Relaxed structures: Ni3Sn4 with In on 4 of 12 Sn sites

The cell and atoms relaxed within their starting symmetry. The learned potential PET-MAD chose the sites of any additives.

The crystal (In4Ni9Sn8), relaxed in r2SCAN:
{"group": "P-1", "cell": {"a": 6.63, "b": 7.069, "c": 8.628, "alpha": 75.37, "beta": 74.14, "gamma": 78.08}, "sites": [["In", "2i", 0.3031, 0.8891, 0.7654], ["In", "2i", 0.3701, 0.441, 0.9022], ["Ni", "1a", 0, 0, 0], ["Ni", "2i", 0.0135, 0.3214, 0.102], ["Ni", "2i", 0.3122, 0.3453, 0.2402], ["Ni", "2i", 0.3254, 0.664, 0.3368], ["Ni", "2i", 0.3422, 0.9915, 0.432], ["Sn", "2i", 0.0281, 0.6559, 0.1942], ["Sn", "2i", 0.0363, 0.7775, 0.5696], ["Sn", "2i", 0.3031, 0.0113, 0.1351], ["Sn", "2i", 0.3662, 0.3175, 0.5345]]}
